Relaxed structures: Fm-3m Ar(110) on Pm-3m BaSnO3(110)

4 cells of Ar(110) on 3 of BaSnO3(110), with [1-10] along [1-11]; the film is strained by −2.4% and −2.4% in the plane and +3.4% along its normal. The learned potential PET-MAD placed the film on the substrate, for up to three pairs of terminations. DFT then relaxed up to 6 Å on each side of the interface, with the rest of the substrate held and the rest of the film rigid, and the same atoms of each slab alone.

The interface (Ar40Ba21O63Sn21), relaxed in r2SCAN+rVV10:
145
Lattice="4.1233 5.8312 0 -8.2465 5.8312 0 0 0 56" pbc="T T F"
O -6.184 4.471 7.502
O -2.061 4.47 7.502
O 2.063 4.471 7.502
Ba -4.122 5.684 8.511
Ba 0.001 5.684 8.511
Ba -4.122 11.515 8.511
O 0.001 2.621 8.654
O -4.122 8.452 8.654
O 0.001 8.452 8.654
Sn -2.06 2.974 8.751
Sn 2.063 2.974 8.751
Sn -2.06 8.805 8.751
O -6.185 7.136 9.95
O -2.061 7.136 9.95
O 2.062 7.136 9.95
O -2.065 4.23 10.322
O 2.058 4.23 10.322
O -2.065 10.061 10.322
O -0.001 0.017 11.581
Ba -0.002 2.889 11.632
Sn -6.185 5.826 11.585
O -4.124 5.848 11.581
Sn -2.062 5.826 11.585
O -0.001 5.848 11.581
Sn 2.061 5.826 11.585
Ba -4.126 8.72 11.632
Ba -0.003 8.72 11.632
O -2.062 1.458 13.054
O -6.185 4.373 13.054
O -2.062 4.373 13.054
O 2.062 4.373 13.054
O -6.185 7.289 13.054
O -2.062 7.289 13.054
Ba 0 0 14.512
O -4.123 2.916 14.512
Sn -2.062 2.916 14.512
O 0 2.916 14.512
Sn 2.062 2.916 14.512
Ba -4.123 5.831 14.512
Ba 0 5.831 14.512
O -4.123 8.747 14.512
Sn -2.062 8.747 14.512
O -2.062 1.458 15.97
O -6.185 4.373 15.97
O -2.062 4.373 15.97
O 2.062 4.373 15.97
O -6.185 7.289 15.97
O -2.062 7.289 15.97
O 0 0 17.428
Ba -4.123 2.916 17.428
Ba 0 2.916 17.428
Sn -6.185 5.831 17.428
O -4.123 5.831 17.428
Sn -2.062 5.831 17.428
O 0 5.831 17.428
Sn 2.062 5.831 17.428
Ba -4.123 8.747 17.428
O -2.062 1.458 18.886
O -6.185 4.373 18.886
O -2.062 4.373 18.886
O 2.062 4.373 18.886
O -6.185 7.289 18.886
O -2.062 7.289 18.886
Ba 0 0 20.343
O -4.123 2.916 20.343
Sn -2.062 2.916 20.343
O 0 2.916 20.343
Sn 2.062 2.916 20.343
Ba -4.123 5.831 20.343
Ba 0 5.831 20.343
O -4.123 8.747 20.343
Sn -2.062 8.747 20.343
O -2.062 1.458 21.801
O -6.185 4.373 21.801
O -2.062 4.373 21.801
O 2.062 4.373 21.801
O -6.185 7.289 21.801
O -2.062 7.289 21.801
Ba -0.001 2.893 23.232
Ba -4.122 8.725 23.232
Ba 0.001 8.723 23.231
O 0 0.018 23.269
Sn -6.184 5.832 23.274
Sn -2.061 5.832 23.274
O 0 5.849 23.266
Sn 2.061 5.832 23.275
O -4.122 5.854 23.267
O -2.069 4.25 24.54
O 2.061 4.251 24.541
O -2.053 10.081 24.541
O -6.186 7.152 24.899
O -2.056 7.154 24.9
O 2.058 7.155 24.899
Sn -2.06 2.986 26.103
Sn 2.062 2.984 26.1
Sn -2.059 8.816 26.103
O 0 2.666 26.16
O -4.122 8.501 26.153
O 0.002 8.492 26.183
Ba -4.122 5.704 26.359
Ba 0.003 5.708 26.377
Ba -4.122 11.533 26.369
O 2.064 4.449 27.373
O -6.185 4.457 27.37
O -2.056 4.459 27.369
Ar -4.049 7.566 29.417
Ar 0.004 1.883 29.487
Ar 0.263 8.207 29.759
Ar 2.231 4.631 30.897
Ar -1.551 5.231 30.932
Ar -6.29 4.962 30.958
Ar -1.657 2.091 32.787
Ar -3.596 8.107 32.912
Ar -3.9 4.616 33.944
Ar -6.872 6.887 34.129
Ar -0.669 6.803 34.181
Ar 2.607 4.555 34.514
Ar -0.203 4.307 36.563
Ar -4.327 7.222 36.563
Ar 1.858 7.222 36.563
Ar -2.265 10.138 36.563
Ar 0.827 1.391 38.455
Ar -3.296 4.307 38.455
Ar 2.889 4.307 38.455
Ar -1.234 7.222 38.455
Ar -0.203 4.307 40.347
Ar -4.327 7.222 40.347
Ar 1.858 7.222 40.347
Ar -2.265 10.138 40.347
Ar 0.827 1.391 42.239
Ar -3.296 4.307 42.239
Ar 2.889 4.307 42.239
Ar -1.234 7.222 42.239
Ar -0.213 4.301 44.297
Ar -4.336 7.216 44.297
Ar 1.849 7.216 44.297
Ar -2.274 10.132 44.297
Ar 0.815 1.401 46.266
Ar -3.308 4.317 46.266
Ar 2.877 4.317 46.266
Ar -1.246 7.233 46.266
Ar -0.215 4.323 48.272
Ar -4.338 7.238 48.272
Ar 1.847 7.238 48.272
Ar -2.276 10.154 48.272

The strained slab of Fm-3m Ar(110) alone (Ar40), relaxed in r2SCAN+rVV10:
40
Lattice="4.1233 5.8312 0 -8.2465 5.8312 0 0 0 32" pbc="T T F"
Ar -3.83 4.705 7.034
Ar -6.915 6.885 7.033
Ar -1.771 7.616 7.046
Ar -4.852 9.796 7.027
Ar -0.223 4.31 7.956
Ar 1.841 7.223 7.957
Ar -4.331 7.259 9.723
Ar -2.274 10.173 9.712
Ar 0.315 1.774 10.627
Ar -2.798 3.971 10.627
Ar 2.372 4.682 10.623
Ar -0.728 6.889 10.64
Ar -0.185 4.329 13.264
Ar -4.308 7.245 13.264
Ar 1.877 7.244 13.264
Ar -2.246 10.16 13.264
Ar 0.846 1.413 15.156
Ar -3.277 4.329 15.156
Ar 2.908 4.329 15.156
Ar -1.215 7.245 15.156
Ar -0.185 4.329 17.048
Ar -4.308 7.245 17.048
Ar 1.877 7.244 17.048
Ar -2.246 10.16 17.048
Ar 0.846 1.413 18.94
Ar -3.277 4.329 18.94
Ar 2.908 4.329 18.94
Ar -1.215 7.245 18.94
Ar -0.194 4.323 20.998
Ar -4.317 7.238 20.998
Ar 1.868 7.238 20.998
Ar -2.256 10.154 20.998
Ar 0.834 1.424 22.966
Ar -3.289 4.339 22.966
Ar 2.896 4.339 22.966
Ar -1.228 7.255 22.966
Ar -0.196 4.345 24.973
Ar -4.319 7.26 24.973
Ar 1.866 7.261 24.973
Ar -2.257 10.176 24.973
